Relaxed structures from a DFT study of these cases:
- the reaction Hf* + 4 F* + 4 HCl(g) → Hf vacancy + HfCl4(g) + 4 HF(g) at a top Hf atom (originally bonded to 5 F and 1 O) on amorphous HfO2 with 6.7 F per nm²
- the reaction HfCl3* + F* + SiCl4(g) → HfCl4* + SiFCl3(g) at a top Hf atom (originally bonded to 5 F and 1 O) on amorphous HfO2 with 6.7 F per nm²
- the reaction Hf* + 4 F* + 4 SiCl4(g) → Hf vacancy + HfCl4(g) + 4 SiFCl3(g) at a top Hf atom (originally bonded to 5 F and 1 O) on amorphous HfO2 with 6.7 F per nm²
- a top Hf atom (originally bonded to 5 F and 1 O) carrying 3 Cl (the surface has 3 F fewer) on amorphous HfO2 with 6.7 F per nm²
- a top Hf atom (originally bonded to 5 F and 1 O) carrying 4 Cl (the surface has 4 F fewer) on amorphous HfO2 with 6.7 F per nm²
- the reaction Hf* + 4 F* → Hf vacancy + HfF4(g) at a top Hf atom (originally bonded to 5 F and 1 O) on amorphous HfO2 with 6.7 F per nm²
- the reaction HfCl3* + F* + HCl(g) → HfCl4* + HF(g) at a top Hf atom (originally bonded to 5 F and 1 O) on amorphous HfO2 with 6.7 F per nm²
- the reaction HfCl4* → Hf vacancy + HfCl4(g) at a top Hf atom (originally bonded to 5 F and 1 O) on amorphous HfO2 with 6.7 F per nm²

They can include metastable forms and reference structures, such as a clean host or a free molecule. Learned potentials proposed many of the starting structures, and made any amorphous part.

A slab (Cl4F4H6Hf28O55), relaxed in r2SCAN+rVV10 with the first 49 atoms held:
97
Lattice="11.0452 0 0 -0.3012 10.8186 0 0 0 32.5" pbc="T T F"
H 3.936 6.808 6
O 4.147 7.473 6.655
H 0.503 1.544 7.021
H 2.618 3.776 7.005
O 1.034 0.885 7.479
O 1.971 3.436 7.627
H 6.892 8.544 7.691
O 1.544 9.102 7.869
O 9.528 8.735 8.066
Hf 3.057 7.979 8.209
H 4.377 10.627 8.22
O 2.018 6.307 8.3
O 4.565 9.685 8.312
O 6.901 8.257 8.61
Hf -0.088 9.996 8.559
O 10.165 4.413 8.75
Hf 2.333 1.742 8.914
O 4.261 1.958 8.916
Hf 1.026 4.792 8.981
H 6.879 6.044 8.958
O 9.872 0.572 9.287
O 6.962 5.309 9.578
O 7.571 2.533 9.751
Hf 8.725 8.243 9.782
O 1.72 0.124 9.932
Hf 5.617 9.168 10.042
O 1.548 3.061 10.13
Hf 8.717 4.309 10.109
O 3.958 7.954 10.117
Hf 5.618 2.347 10.356
O 9.403 6.454 10.389
O 10.53 9.066 10.431
O 5.564 0.263 10.567
Hf 8.797 1.012 10.78
O 7.66 9.826 10.836
O 0.983 5.385 10.872
O 5.046 4.194 10.951
O 6.887 7.56 10.973
O 9.74 2.813 11.216
Hf 6.206 5.764 11.69
O 1.466 8.172 11.661
Hf 0.733 10.249 11.7
Hf -0.152 6.857 11.828
Hf 0.517 3.438 11.92
O 7.726 4.499 11.956
O 4.279 2.079 12.061
O 6.846 1.814 12.203
Hf 3.387 7.977 12.179
O 5.192 9.052 12.168
O 9.947 0.187 12.264
O 0.984 1.5 12.358
O 4.178 6.135 12.355
Hf 5.176 0.317 12.645
O 10.296 5.049 12.593
O 2.763 10.193 12.57
Hf 7.393 8.703 12.744
Hf 4.051 3.954 12.823
O 9.4 8.11 12.803
O 2.069 4.084 13.21
O 6.798 6.852 13.432
O 6.72 10.464 13.486
Hf 7.413 3.174 13.602
O 5.788 4.355 13.616
O 0.41 9.916 13.725
O 0.378 6.883 13.943
Hf 10.73 1.061 13.995
O -0.075 3.148 14.197
O 2.971 8.111 14.242
O 8.803 1.748 14.339
O 4.455 0.059 14.535
Hf 10.275 5.155 14.571
O 3.799 2.775 14.744
O 8.313 4.725 14.732
Hf 2.216 10.074 14.749
Hf 10.129 8.604 14.77
O 6.422 1.863 14.934
O 7.879 8.706 14.884
O 1.511 1.217 15.075
Hf 1.854 3.276 15.113
Hf 7.827 0.168 15.173
Hf 7.429 6.585 15.268
O 3.422 5.388 15.423
Hf 1.915 6.827 15.425
O 9.544 10.513 15.369
O 9.424 6.82 15.616
O 0.846 5.024 15.751
O 0.958 8.652 15.833
Hf 4.754 1.492 15.923
F 6.401 5.102 16.352
F 3.344 0.07 16.645
Cl 5.534 7.619 16.595
F 6.449 0.146 16.707
F 5.235 3.136 17.133
Hf 4.469 5.116 17.085
Cl 2.534 3.247 17.571
Cl 2.578 6.798 17.836
Cl 5.073 5.313 19.374

A slab (Cl4F4H6Hf28O55), relaxed in r2SCAN+rVV10 with the first 49 atoms held:
97
Lattice="11.0452 0 0 -0.3012 10.8186 0 0 0 32.5" pbc="T T F"
H 3.936 6.808 6
O 4.147 7.473 6.655
H 0.503 1.544 7.021
H 2.618 3.776 7.005
O 1.034 0.885 7.479
O 1.971 3.436 7.627
H 6.892 8.544 7.691
O 1.544 9.102 7.869
O 9.528 8.735 8.066
Hf 3.057 7.979 8.209
H 4.377 10.627 8.22
O 2.018 6.307 8.3
O 4.565 9.685 8.312
O 6.901 8.257 8.61
Hf -0.088 9.996 8.559
O 10.165 4.413 8.75
Hf 2.333 1.742 8.914
O 4.261 1.958 8.916
Hf 1.026 4.792 8.981
H 6.879 6.044 8.958
O 9.872 0.572 9.287
O 6.962 5.309 9.578
O 7.571 2.533 9.751
Hf 8.725 8.243 9.782
O 1.72 0.124 9.932
Hf 5.617 9.168 10.042
O 1.548 3.061 10.13
Hf 8.717 4.309 10.109
O 3.958 7.954 10.117
Hf 5.618 2.347 10.356
O 9.403 6.454 10.389
O 10.53 9.066 10.431
O 5.564 0.263 10.567
Hf 8.797 1.012 10.78
O 7.66 9.826 10.836
O 0.983 5.385 10.872
O 5.046 4.194 10.951
O 6.887 7.56 10.973
O 9.74 2.813 11.216
Hf 6.206 5.764 11.69
O 1.466 8.172 11.661
Hf 0.733 10.249 11.7
Hf -0.152 6.857 11.828
Hf 0.517 3.438 11.92
O 7.726 4.499 11.956
O 4.279 2.079 12.061
O 6.846 1.814 12.203
Hf 3.387 7.977 12.179
O 5.192 9.052 12.168
O 9.953 0.195 12.262
O 0.985 1.505 12.352
O 4.176 6.138 12.362
Hf 5.18 0.321 12.643
O 10.288 5.042 12.602
O 2.77 10.186 12.581
Hf 7.388 8.688 12.746
Hf 4.035 3.947 12.808
O 9.401 8.124 12.816
O 2.056 4.124 13.221
O 6.856 6.833 13.391
O 6.715 10.455 13.509
Hf 7.394 3.187 13.601
O 5.767 4.366 13.627
O 0.408 9.911 13.724
O 0.409 6.855 13.924
Hf 10.737 1.067 13.996
O -0.053 3.148 14.232
O 2.964 8.078 14.239
O 8.801 1.78 14.336
O 4.441 0.134 14.53
O 3.782 2.775 14.644
Hf 10.275 5.144 14.588
Hf 2.221 10.102 14.748
O 8.279 4.745 14.783
Hf 10.128 8.622 14.77
O 7.832 8.665 14.935
O 1.536 1.191 15.032
O 6.413 1.892 14.954
Hf 1.876 3.317 15.149
Hf 7.794 0.227 15.18
Hf 7.497 6.616 15.275
O 9.508 10.517 15.348
Hf 1.893 6.856 15.423
O 3.253 5.208 15.627
O 9.5 6.833 15.594
F 5.445 6.708 15.69
O 0.797 5.032 15.831
O 0.917 8.629 15.838
Hf 4.682 1.565 15.918
F 3.072 10.759 16.606
F 6.41 0.172 16.71
F 5.377 3.519 16.753
Hf 4.587 5.368 17.05
Cl 2.715 2.656 17.459
Cl 3.177 7.475 17.534
Cl 7.112 5.891 17.683
Cl 4.243 4.98 19.35

A slab (Cl4F4H6Hf28O55), relaxed in r2SCAN+rVV10 with the first 49 atoms held:
97
Lattice="11.0452 0 0 -0.3012 10.8186 0 0 0 32.5" pbc="T T F"
H 3.936 6.808 6
O 4.147 7.473 6.655
H 0.503 1.544 7.021
H 2.618 3.776 7.005
O 1.034 0.885 7.479
O 1.971 3.436 7.627
H 6.892 8.544 7.691
O 1.544 9.102 7.869
O 9.528 8.735 8.066
Hf 3.057 7.979 8.209
H 4.377 10.627 8.22
O 2.018 6.307 8.3
O 4.565 9.685 8.312
O 6.901 8.257 8.61
Hf -0.088 9.996 8.559
O 10.165 4.413 8.75
Hf 2.333 1.742 8.914
O 4.261 1.958 8.916
Hf 1.026 4.792 8.981
H 6.879 6.044 8.958
O 9.872 0.572 9.287
O 6.962 5.309 9.578
O 7.571 2.533 9.751
Hf 8.725 8.243 9.782
O 1.72 0.124 9.932
Hf 5.617 9.168 10.042
O 1.548 3.061 10.13
Hf 8.717 4.309 10.109
O 3.958 7.954 10.117
Hf 5.618 2.347 10.356
O 9.403 6.454 10.389
O 10.53 9.066 10.431
O 5.564 0.263 10.567
Hf 8.797 1.012 10.78
O 7.66 9.826 10.836
O 0.983 5.385 10.872
O 5.046 4.194 10.951
O 6.887 7.56 10.973
O 9.74 2.813 11.216
Hf 6.206 5.764 11.69
O 1.466 8.172 11.661
Hf 0.733 10.249 11.7
Hf -0.152 6.857 11.828
Hf 0.517 3.438 11.92
O 7.726 4.499 11.956
O 4.279 2.079 12.061
O 6.846 1.814 12.203
Hf 3.387 7.977 12.179
O 5.192 9.052 12.168
O 9.951 0.188 12.265
O 0.983 1.5 12.355
O 4.18 6.133 12.354
Hf 5.176 0.316 12.648
O 10.292 5.047 12.595
O 2.765 10.199 12.569
Hf 7.394 8.705 12.736
Hf 4.062 3.96 12.833
O 9.399 8.116 12.797
O 2.078 4.054 13.203
O 6.804 6.848 13.428
O 6.733 10.467 13.464
Hf 7.419 3.164 13.601
O 5.798 4.352 13.617
O 0.417 9.914 13.73
O 0.359 6.888 13.934
Hf 10.746 1.07 14
O -0.067 3.16 14.21
O 2.96 8.109 14.226
O 8.819 1.754 14.335
O 4.474 0.004 14.543
Hf 10.252 5.154 14.574
O 3.83 2.763 14.825
O 8.287 4.722 14.762
Hf 10.12 8.6 14.763
Hf 2.218 10.077 14.753
O 6.429 1.84 14.919
O 7.881 8.71 14.875
O 1.528 1.237 15.071
Hf 1.871 3.312 15.122
Hf 7.846 0.155 15.154
O 3.38 5.328 15.304
Hf 7.4 6.584 15.266
Hf 1.902 6.833 15.4
O 9.56 10.51 15.366
O 9.4 6.823 15.611
O 0.819 5.056 15.754
O 0.966 8.634 15.848
Hf 4.788 1.437 15.932
F 6.264 5.139 16.324
Cl 5.44 7.682 16.47
F 3.32 0.057 16.639
F 6.48 0.047 16.661
Hf 4.331 5.263 17.057
F 2.734 6.693 17.289
Cl 2.469 3.45 17.602
Cl 5.523 2.899 17.827
Cl 4.67 5.823 19.331

A slab (Cl4F4H6Hf28O55), relaxed in r2SCAN+rVV10 with the first 49 atoms held:
97
Lattice="11.0452 0 0 -0.3012 10.8186 0 0 0 32.5" pbc="T T F"
H 3.936 6.808 6
O 4.147 7.473 6.655
H 0.503 1.544 7.021
H 2.618 3.776 7.005
O 1.034 0.885 7.479
O 1.971 3.436 7.627
H 6.892 8.544 7.691
O 1.544 9.102 7.869
O 9.528 8.735 8.066
Hf 3.057 7.979 8.209
H 4.377 10.627 8.22
O 2.018 6.307 8.3
O 4.565 9.685 8.312
O 6.901 8.257 8.61
Hf -0.088 9.996 8.559
O 10.165 4.413 8.75
Hf 2.333 1.742 8.914
O 4.261 1.958 8.916
Hf 1.026 4.792 8.981
H 6.879 6.044 8.958
O 9.872 0.572 9.287
O 6.962 5.309 9.578
O 7.571 2.533 9.751
Hf 8.725 8.243 9.782
O 1.72 0.124 9.932
Hf 5.617 9.168 10.042
O 1.548 3.061 10.13
Hf 8.717 4.309 10.109
O 3.958 7.954 10.117
Hf 5.618 2.347 10.356
O 9.403 6.454 10.389
O 10.53 9.066 10.431
O 5.564 0.263 10.567
Hf 8.797 1.012 10.78
O 7.66 9.826 10.836
O 0.983 5.385 10.872
O 5.046 4.194 10.951
O 6.887 7.56 10.973
O 9.74 2.813 11.216
Hf 6.206 5.764 11.69
O 1.466 8.172 11.661
Hf 0.733 10.249 11.7
Hf -0.152 6.857 11.828
Hf 0.517 3.438 11.92
O 7.726 4.499 11.956
O 4.279 2.079 12.061
O 6.846 1.814 12.203
Hf 3.387 7.977 12.179
O 5.192 9.052 12.168
O 9.955 0.196 12.26
O 4.176 6.132 12.35
O 0.989 1.507 12.358
O 2.765 10.203 12.548
Hf 5.172 0.307 12.633
O 10.294 5.049 12.599
Hf 7.392 8.703 12.743
Hf 4.064 3.958 12.821
O 9.401 8.118 12.786
O 2.086 4.052 13.236
O 6.802 6.845 13.434
O 6.723 10.469 13.467
Hf 7.423 3.163 13.6
O 5.797 4.353 13.6
O 0.411 9.932 13.725
O 0.354 6.887 13.944
Hf 10.746 1.078 13.999
O -0.072 3.161 14.207
O 2.943 8.139 14.227
O 8.817 1.744 14.318
O 4.463 0.012 14.523
Hf 10.252 5.149 14.58
O 8.29 4.699 14.778
Hf 10.108 8.603 14.759
Hf 2.205 10.071 14.751
O 3.854 2.816 14.859
O 7.889 8.72 14.861
O 6.45 1.863 14.952
O 1.525 1.264 15.096
Hf 1.878 3.312 15.143
Hf 7.854 0.145 15.152
Hf 7.376 6.55 15.279
O 3.425 5.513 15.356
Hf 1.884 6.852 15.409
O 9.564 10.518 15.37
O 9.382 6.817 15.603
O 0.827 5.031 15.758
O 0.938 8.674 15.829
Hf 4.8 1.413 15.908
F 6.194 5.022 16.269
Cl 5.543 7.659 16.538
F 3.312 0.042 16.624
F 6.474 0.039 16.65
F 2.703 3.684 17.095
Hf 4.299 5.092 17.087
Cl 2.469 6.788 17.828
Cl 5.237 2.734 17.96
Cl 5.074 5.679 19.271
